Relaxed structures from a DFT study of Ga on Sc's site at the antiphase boundary on (111) in Al3Sc (Pm-3m); with a shift of 1/2[1-10]

They can include metastable forms, forms that only their symmetry keeps from distorting, and reference structures, such as a clean host or a free molecule. Many lattices were held, and may come from another functional. Learned potentials proposed many of the starting structures, and made any amorphous part.

A periodic cell with the fault and a point defect at one site (90 Al, 1 Ga and 29 Sc atoms), relaxed in r2SCAN:
120
Lattice="8.668 -5.0045 0 0 10.0089 0 -1.3233 -0.764 23.8089" pbc="T T T"
Sc 5.715 -3.372 1.198
Al 1.381 -0.87 1.204
Al 4.273 -0.868 1.204
Al 7.158 -0.87 1.204
Al -0.063 1.631 1.204
Sc 2.827 1.632 1.197
Al 5.716 1.633 1.212
Al 1.384 4.135 1.204
Al 4.273 4.134 1.212
Al 7.159 4.133 1.212
Sc -0.063 6.635 1.198
Al 2.825 6.634 1.204
Al 7.153 -4.207 3.575
Sc 2.823 -1.706 3.56
Al 5.712 -1.71 3.571
Al 1.384 0.799 3.564
Al 4.265 0.8 3.576
Al 7.162 0.8 3.577
Sc -0.066 3.298 3.56
Al 2.825 3.294 3.576
Sc 5.716 3.3 3.595
Al 1.375 5.802 3.571
Al 4.273 5.802 3.577
Al -0.066 8.298 3.575
Al 4.267 -2.541 5.933
Al 7.163 -2.538 5.94
Sc -0.067 -0.038 5.945
Al 2.824 -0.04 5.927
Al 1.377 2.466 5.927
Al -0.067 4.966 5.933
Al 1.384 7.473 5.94
Sc 5.713 -0.032 5.95
Al 4.28 2.471 5.971
Al 7.154 2.468 5.975
Sc 2.829 4.964 5.95
Al 5.714 4.961 5.975
Sc 5.709 -3.327 8.309
Al 1.347 -0.884 8.315
Al 4.277 -0.847 8.3
Al 7.148 -0.849 8.312
Al -0.092 1.608 8.315
Sc 2.772 1.6 8.284
Al 1.405 4.127 8.3
Sc -0.027 6.607 8.309
Al 2.839 6.615 8.312
Al 5.701 1.675 8.408
Al 4.301 4.1 8.408
Al 7.129 4.116 8.423
Sc 2.85 -1.698 10.57
Sc -0.046 3.317 10.57
Al 1.391 0.803 10.713
Al 7.164 0.838 10.73
Al 4.296 0.863 10.723
Al 2.895 3.289 10.723
Al 4.307 5.785 10.73
Al 7.165 -4.191 10.765
Al 5.741 -1.674 10.768
Ga 5.815 3.357 10.828
Al 1.421 5.809 10.768
Al -0.047 8.3 10.765
Al 4.37 -2.455 13.06
Al 0.04 0.023 13.096
Al 2.942 0.045 13.053
Al 5.84 0.026 13.104
Al 1.51 2.525 13.053
Al 7.297 2.48 13.123
Al 0.059 5.012 13.06
Al 2.943 5.045 13.104
Al 5.796 5.079 13.123
Sc 4.424 2.554 13.212
Sc 7.27 -2.488 13.256
Sc 1.48 7.54 13.256
Al 5.823 -3.303 15.54
Al 1.506 -0.788 15.528
Sc 4.392 -0.792 15.532
Al 7.289 -0.788 15.528
Al 0.071 1.698 15.528
Al 2.94 1.697 15.509
Al 5.839 1.701 15.536
Sc 1.51 4.2 15.532
Al 4.392 4.207 15.536
Sc 7.276 4.201 15.524
Al 0.052 6.694 15.54
Al 2.962 6.706 15.528
Al 7.283 -4.134 17.908
Al 2.942 -1.635 17.906
Al 5.841 -1.632 17.913
Sc 1.508 0.871 17.89
Al 4.397 0.875 17.908
Sc 7.286 0.867 17.897
Al 0.055 3.365 17.906
Al 2.956 3.37 17.908
Al 5.83 3.366 17.91
Al 1.507 5.874 17.913
Sc 4.394 5.876 17.897
Al 0.062 8.374 17.908
Al 4.396 -2.462 20.272
Sc 7.285 -2.466 20.287
Al 0.058 0.033 20.272
Al 2.954 0.035 20.27
Al 5.838 0.034 20.274
Al 1.507 2.541 20.27
Sc 4.396 2.538 20.291
Al 7.285 2.54 20.271
Al 0.066 5.038 20.272
Al 2.948 5.038 20.274
Al 5.843 5.039 20.271
Sc 1.507 7.543 20.287
Al 5.838 -3.301 22.643
Al 1.504 -0.799 22.643
Sc 4.394 -0.797 22.647
Al 7.284 -0.799 22.643
Al 0.06 1.702 22.643
Al 2.95 1.703 22.645
Al 5.838 1.703 22.646
Sc 1.507 4.204 22.647
Al 4.394 4.204 22.646
Sc 7.282 4.204 22.645
Al 0.06 6.707 22.643
Al 2.95 6.708 22.643

A periodic cell with the fault and a point defect at one site (90 Al, 1 Ga and 29 Sc atoms), relaxed in r2SCAN:
120
Lattice="8.668 -5.0045 0 0 10.0089 0 -1.3233 -0.764 23.8089" pbc="T T T"
Sc 5.719 -3.372 1.198
Al 1.386 -0.868 1.2
Al 4.278 -0.867 1.203
Al 7.164 -0.869 1.196
Al -0.059 1.634 1.2
Sc 2.831 1.634 1.217
Al 5.719 1.633 1.2
Al 1.388 4.138 1.203
Al 4.274 4.137 1.2
Al 7.165 4.137 1.195
Sc -0.061 6.639 1.198
Al 2.829 6.639 1.196
Sc 2.83 -1.707 3.546
Sc -0.063 3.305 3.546
Sc 5.723 3.304 3.544
Al 7.16 -4.198 3.566
Al 5.716 -1.708 3.567
Al 1.385 0.8 3.582
Al 4.273 0.799 3.586
Al 7.163 0.804 3.566
Al 2.829 3.301 3.586
Al 1.378 5.804 3.567
Al 4.278 5.802 3.566
Al -0.056 8.3 3.566
Al 4.278 -2.524 5.928
Al 7.184 -2.542 5.931
Sc -0.091 -0.052 5.923
Sc 5.746 -0.051 5.931
Al 7.15 2.459 5.93
Al -0.047 4.967 5.928
Sc 2.828 5.001 5.931
Al 5.705 4.963 5.93
Al 1.391 7.492 5.931
Al 2.828 -0.001 5.97
Al 1.413 2.449 5.97
Al 4.251 2.454 5.986
Sc 5.723 -3.37 8.303
Al 7.153 -0.862 8.301
Al 1.399 -0.832 8.29
Al 4.272 -0.83 8.293
Al -0.021 1.627 8.29
Al 5.675 1.627 8.296
Al 1.417 4.115 8.293
Al 4.247 4.101 8.296
Al 7.18 4.145 8.289
Sc -0.057 6.641 8.303
Al 2.831 6.626 8.301
Ga 2.812 1.623 8.479
Sc 2.851 -1.719 10.581
Sc -0.063 3.328 10.581
Sc 5.771 3.332 10.579
Al 1.401 0.809 10.74
Al 7.175 0.819 10.719
Al 4.297 5.804 10.719
Al 7.191 -4.183 10.769
Al 5.738 -1.696 10.766
Al 4.303 0.811 10.774
Al 2.854 3.322 10.774
Al 1.4 5.817 10.766
Al -0.027 8.319 10.769
Al 4.367 -2.484 13.078
Al 0.043 0.025 13.13
Al 2.922 0.019 13.079
Al 5.823 0.025 13.12
Al 1.477 2.521 13.079
Al 7.256 2.52 13.078
Al 0.033 5.024 13.078
Al 2.933 5.031 13.12
Al 5.81 5.024 13.078
Sc 7.264 -2.484 13.278
Sc 4.364 2.52 13.261
Sc 1.481 7.533 13.278
Sc 4.39 -0.803 15.546
Al 7.282 -0.791 15.548
Al 5.841 1.699 15.544
Sc 1.5 4.204 15.546
Al 4.392 4.209 15.544
Sc 7.283 4.205 15.538
Al 2.956 6.702 15.548
Al 5.821 -3.312 15.552
Al 1.507 -0.791 15.552
Al 0.068 1.7 15.552
Al 2.936 1.695 15.557
Al 0.042 6.698 15.552
Al 7.283 -4.134 17.921
Al 2.94 -1.64 17.916
Al 5.838 -1.633 17.921
Sc 1.506 0.87 17.913
Al 4.393 0.872 17.919
Sc 7.283 0.869 17.908
Al 0.05 3.366 17.916
Al 2.952 3.368 17.919
Al 5.827 3.364 17.912
Al 1.505 5.873 17.921
Sc 4.394 5.873 17.908
Al 0.061 8.374 17.921
Al 4.397 -2.462 20.278
Sc 7.287 -2.467 20.293
Al 0.059 0.034 20.281
Al 2.955 0.034 20.279
Al 5.839 0.034 20.28
Al 1.507 2.542 20.279
Sc 4.395 2.538 20.292
Al 7.285 2.542 20.276
Al 0.066 5.039 20.278
Al 2.949 5.04 20.28
Al 5.844 5.038 20.276
Sc 1.507 7.545 20.293
Al 5.842 -3.3 22.643
Al 1.506 -0.798 22.649
Sc 4.396 -0.799 22.645
Al 7.284 -0.8 22.644
Al 0.062 1.704 22.649
Al 2.951 1.704 22.648
Al 5.84 1.705 22.643
Sc 1.506 4.206 22.645
Al 4.396 4.205 22.643
Sc 7.285 4.206 22.645
Al 0.063 6.709 22.643
Al 2.95 6.708 22.644

A periodic cell with the fault and a point defect at one site (90 Al, 1 Ga and 29 Sc atoms), relaxed in r2SCAN:
120
Lattice="8.668 -5.0045 0 0 10.0089 0 -1.3233 -0.764 23.8089" pbc="T T T"
Sc 5.713 -3.368 1.193
Al 1.392 -0.873 1.213
Al 4.275 -0.866 1.198
Al 7.162 -0.87 1.197
Al -0.06 1.642 1.213
Sc 2.835 1.637 1.193
Al 5.721 1.633 1.196
Al 1.388 4.136 1.198
Al 4.275 4.138 1.196
Al 7.159 4.133 1.215
Sc -0.06 6.632 1.193
Al 2.827 6.637 1.197
Sc 2.858 -1.72 3.541
Sc -0.06 3.335 3.541
Sc 5.687 3.283 3.538
Al 7.18 -4.217 3.605
Al 5.732 -1.709 3.568
Al 1.367 0.789 3.605
Al 4.261 0.791 3.57
Al 7.16 0.812 3.566
Al 2.815 3.295 3.57
Al 1.386 5.818 3.568
Al 4.283 5.794 3.566
Al -0.062 8.327 3.605
Al 7.197 -2.569 5.931
Al 4.275 -2.536 5.928
Al 2.788 -0.034 5.925
Sc 5.72 -0.034 5.939
Al 1.364 2.431 5.925
Al 4.286 2.474 5.932
Al 7.184 2.506 5.924
Al -0.059 4.97 5.928
Sc 2.83 4.971 5.939
Al 5.762 4.968 5.924
Al 1.374 7.518 5.931
Ga -0.065 -0.037 5.971
Sc 5.697 -3.355 8.32
Al 1.359 -0.85 8.275
Al 7.152 -0.875 8.296
Al 4.285 -0.848 8.292
Al -0.057 1.602 8.275
Al 5.733 1.629 8.295
Sc 2.862 1.652 8.322
Al 1.408 4.135 8.292
Al 4.277 4.15 8.295
Al 7.196 4.155 8.269
Sc -0.057 6.611 8.32
Al 2.818 6.631 8.296
Sc 2.849 -1.691 10.574
Sc -0.04 3.313 10.574
Sc 5.737 3.312 10.574
Al 1.389 0.802 10.721
Al 7.173 0.807 10.726
Al 4.285 5.809 10.726
Al 7.187 -4.192 10.782
Al 5.743 -1.688 10.779
Al 4.299 0.811 10.78
Al 2.852 3.318 10.78
Al 1.409 5.817 10.779
Al -0.037 8.32 10.782
Al 4.37 -2.479 13.08
Al 0.047 0.027 13.145
Al 2.925 0.019 13.08
Al 5.826 0.027 13.131
Al 1.479 2.523 13.08
Al 7.259 2.527 13.083
Al 0.038 5.024 13.08
Al 2.936 5.033 13.131
Al 5.818 5.023 13.083
Sc 7.263 -2.479 13.281
Sc 4.373 2.525 13.28
Sc 1.484 7.529 13.281
Sc 4.39 -0.801 15.547
Sc 1.501 4.203 15.547
Al 5.819 -3.311 15.554
Al 1.503 -0.792 15.552
Al 7.282 -0.794 15.551
Al 0.066 1.698 15.552
Al 2.93 1.692 15.554
Al 5.843 1.698 15.552
Al 4.392 4.212 15.552
Sc 7.277 4.201 15.555
Al 0.042 6.695 15.554
Al 2.953 6.703 15.551
Al 7.282 -4.134 17.925
Al 2.94 -1.64 17.919
Al 5.838 -1.634 17.923
Sc 1.503 0.868 17.911
Al 4.393 0.869 17.924
Sc 7.283 0.87 17.91
Al 0.05 3.367 17.919
Al 2.949 3.37 17.924
Al 5.827 3.364 17.92
Al 1.504 5.873 17.923
Sc 4.395 5.872 17.91
Al 0.061 8.374 17.925
Al 4.395 -2.463 20.277
Sc 7.285 -2.467 20.292
Al 0.057 0.033 20.286
Al 2.955 0.034 20.278
Al 5.837 0.034 20.28
Al 1.507 2.542 20.278
Sc 4.396 2.538 20.294
Al 7.285 2.542 20.283
Al 0.064 5.038 20.277
Al 2.948 5.038 20.28
Al 5.844 5.038 20.283
Sc 1.506 7.542 20.292
Al 5.841 -3.299 22.645
Al 1.506 -0.802 22.645
Sc 4.395 -0.799 22.646
Al 7.284 -0.8 22.642
Al 0.059 1.705 22.645
Al 2.95 1.703 22.641
Al 5.838 1.703 22.646
Sc 1.506 4.205 22.646
Al 4.394 4.205 22.646
Al 0.063 6.708 22.645
Al 2.949 6.709 22.642
Sc 7.285 4.206 22.666

A periodic cell with the fault and a point defect at one site (90 Al, 1 Ga and 29 Sc atoms), relaxed in r2SCAN:
120
Lattice="8.668 -5.0045 0 0 10.0089 0 -1.3233 -0.764 23.8089" pbc="T T T"
Al 8.595 -3.372 1.203
Sc 5.719 -3.339 1.19
Al 4.268 -0.857 1.204
Al 7.169 -0.858 1.203
Sc 2.801 1.617 1.19
Al 5.718 1.661 1.242
Al 1.392 4.125 1.204
Al 4.298 4.122 1.242
Al 7.142 4.124 1.244
Sc -0.032 6.622 1.19
Al 2.842 6.637 1.203
Al 1.378 9.129 1.203
Al 7.136 -4.24 3.571
Sc 2.827 -1.704 3.555
Al 5.717 -1.709 3.572
Al 1.387 0.801 3.568
Al 4.29 0.834 3.571
Al 7.146 0.837 3.57
Sc -0.062 3.301 3.555
Al 2.868 3.298 3.571
Ga 5.714 3.299 3.607
Al 1.379 5.806 3.572
Al 4.298 5.77 3.57
Al -0.103 8.3 3.571
Al 4.267 -2.547 5.927
Al 7.179 -2.541 5.931
Al 2.843 -0.036 5.927
Al 1.39 2.48 5.927
Al 4.295 2.48 5.914
Al 7.155 2.474 5.903
Al -0.072 4.969 5.927
Al 5.72 4.959 5.903
Al 1.389 7.488 5.931
Sc 5.719 -0.066 5.952
Sc -0.031 -0.018 5.951
Sc 2.803 4.985 5.952
Sc 5.722 -3.363 8.314
Al 1.381 -0.87 8.304
Al 4.289 -0.859 8.3
Al 7.16 -0.864 8.304
Al -0.062 1.631 8.304
Sc 2.825 1.631 8.315
Al 5.718 1.618 8.291
Al 1.4 4.144 8.3
Al 4.26 4.143 8.291
Al 7.187 4.15 8.285
Sc -0.051 6.637 8.314
Al 2.831 6.633 8.304
Sc 5.74 3.314 10.549
Sc 2.851 -1.692 10.575
Sc -0.04 3.315 10.575
Al 1.398 0.807 10.729
Al 7.173 0.806 10.725
Al 4.284 5.809 10.725
Al 7.186 -4.19 10.775
Al 5.743 -1.691 10.777
Al 4.3 0.815 10.776
Al 2.856 3.316 10.776
Al 1.407 5.819 10.777
Al -0.036 8.318 10.775
Al 4.37 -2.482 13.077
Al 0.048 0.028 13.125
Al 2.929 0.021 13.079
Al 5.825 0.025 13.128
Al 1.483 2.526 13.079
Al 7.258 2.526 13.073
Al 0.035 5.025 13.077
Al 2.934 5.032 13.128
Al 5.817 5.022 13.073
Sc 7.264 -2.48 13.277
Sc 4.376 2.527 13.277
Sc 1.484 7.531 13.277
Al 1.504 -0.794 15.55
Sc 4.39 -0.8 15.544
Al 7.283 -0.794 15.548
Al 0.065 1.7 15.55
Sc 1.502 4.202 15.544
Sc 7.278 4.202 15.541
Al 2.954 6.705 15.548
Al 5.821 -3.312 15.552
Al 2.934 1.694 15.551
Al 5.842 1.698 15.55
Al 4.392 4.21 15.55
Al 0.043 6.697 15.552
Al 7.282 -4.135 17.92
Al 2.939 -1.638 17.916
Al 5.838 -1.636 17.92
Sc 1.504 0.868 17.907
Al 4.394 0.871 17.925
Sc 7.283 0.868 17.905
Al 0.05 3.364 17.916
Al 2.951 3.37 17.925
Al 5.828 3.365 17.921
Al 1.502 5.874 17.92
Sc 4.393 5.873 17.905
Al 0.059 8.374 17.92
Al 4.396 -2.463 20.275
Sc 7.285 -2.466 20.293
Al 0.057 0.033 20.278
Al 2.952 0.033 20.28
Al 5.839 0.034 20.282
Al 1.505 2.54 20.28
Sc 4.395 2.537 20.313
Al 7.285 2.539 20.279
Al 0.065 5.039 20.275
Al 2.949 5.039 20.282
Al 5.842 5.04 20.279
Sc 1.507 7.542 20.293
Al 5.842 -3.302 22.644
Al 1.509 -0.802 22.644
Sc 4.395 -0.804 22.645
Al 7.282 -0.801 22.644
Al 0.06 1.707 22.644
Sc 1.501 4.208 22.645
Sc 7.289 4.209 22.645
Al 0.062 6.71 22.644
Al 2.948 6.707 22.644
Al 2.945 1.7 22.662
Al 5.845 1.699 22.66
Al 4.394 4.212 22.66

A periodic cell with the fault and a point defect at one site (90 Al, 1 Ga and 29 Sc atoms), relaxed in r2SCAN:
120
Lattice="8.668 -5.0045 0 0 10.0089 0 -1.3233 -0.764 23.8089" pbc="T T T"
Sc 5.718 -3.372 1.201
Al 7.164 -0.87 1.203
Al 1.406 -0.836 1.202
Al 4.253 -0.835 1.205
Al -0.021 1.636 1.202
Ga 2.831 1.634 1.2
Al 5.678 1.633 1.204
Al 1.403 4.101 1.205
Al 4.254 4.101 1.204
Al 7.162 4.135 1.204
Sc -0.061 6.638 1.201
Al 2.829 6.64 1.203
Al 1.403 0.81 3.537
Al 4.254 0.81 3.542
Al 2.828 3.279 3.542
Al 7.164 -4.194 3.572
Sc 2.827 -1.733 3.566
Al 5.705 -1.708 3.572
Al 7.159 0.81 3.569
Sc -0.088 3.315 3.566
Sc 5.743 3.316 3.566
Al 1.374 5.795 3.572
Al 4.281 5.795 3.569
Al -0.05 8.302 3.572
Al 4.277 -2.534 5.932
Al 7.173 -2.533 5.937
Sc -0.065 -0.037 5.946
Al 2.831 -0.044 5.916
Sc 5.725 -0.037 5.948
Al 1.378 2.474 5.916
Al 4.29 2.477 5.921
Al 7.165 2.466 5.933
Al -0.056 4.971 5.932
Sc 2.83 4.976 5.948
Al 5.718 4.972 5.933
Al 1.393 7.479 5.937
Sc 5.722 -3.369 8.312
Al 1.381 -0.866 8.301
Al 4.291 -0.861 8.3
Al 7.159 -0.866 8.307
Al -0.06 1.629 8.301
Sc 2.833 1.636 8.285
Al 5.72 1.628 8.302
Al 1.4 4.146 8.3
Al 4.27 4.14 8.302
Al 7.182 4.146 8.302
Sc -0.057 6.64 8.312
Al 2.829 6.633 8.307
Sc 2.85 -1.691 10.579
Sc -0.039 3.314 10.579
Sc 5.741 3.314 10.576
Al 1.398 0.807 10.715
Al 7.175 0.807 10.727
Al 4.286 5.81 10.727
Al 7.188 -4.19 10.776
Al 5.743 -1.691 10.776
Al 4.295 0.816 10.769
Al 2.855 3.312 10.769
Al 1.407 5.82 10.776
Al -0.035 8.32 10.776
Al 4.37 -2.481 13.079
Al 0.048 0.028 13.127
Al 2.926 0.019 13.076
Al 5.826 0.026 13.127
Al 1.48 2.525 13.076
Al 7.259 2.525 13.078
Al 0.036 5.025 13.079
Al 2.936 5.032 13.127
Al 5.816 5.024 13.078
Sc 7.264 -2.481 13.278
Sc 4.372 2.524 13.276
Sc 1.484 7.531 13.278
Sc 4.39 -0.802 15.541
Al 7.282 -0.792 15.55
Al 5.843 1.699 15.549
Sc 1.501 4.203 15.541
Al 4.393 4.211 15.549
Sc 7.28 4.203 15.543
Al 2.955 6.703 15.55
Al 5.822 -3.312 15.552
Al 1.504 -0.793 15.554
Al 0.065 1.699 15.554
Al 2.932 1.693 15.557
Al 0.043 6.698 15.552
Al 7.282 -4.136 17.923
Al 2.94 -1.641 17.917
Al 5.838 -1.634 17.92
Sc 1.503 0.868 17.924
Al 4.393 0.867 17.922
Sc 7.283 0.868 17.907
Al 0.049 3.367 17.917
Al 2.948 3.371 17.922
Al 5.828 3.365 17.915
Al 1.504 5.873 17.92
Sc 4.393 5.873 17.907
Al 0.059 8.374 17.923
Al 4.393 -2.464 20.278
Sc 7.28 -2.464 20.292
Al 0.054 0.031 20.294
Al 2.959 0.031 20.29
Al 5.837 0.036 20.281
Al 1.506 2.547 20.29
Sc 4.401 2.541 20.291
Al 7.287 2.54 20.277
Al 0.063 5.037 20.278
Al 2.95 5.037 20.281
Al 5.843 5.041 20.277
Sc 1.507 7.537 20.292
Al 5.845 -3.311 22.649
Sc 4.419 -0.813 22.641
Al 7.295 -0.801 22.65
Al 5.832 1.694 22.649
Sc 1.506 4.233 22.641
Al 4.383 4.204 22.649
Sc 7.258 4.19 22.641
Al 0.055 6.717 22.649
Al 2.954 6.718 22.65
Al 1.505 -0.781 22.678
Al 0.076 1.694 22.678
Al 2.934 1.694 22.677
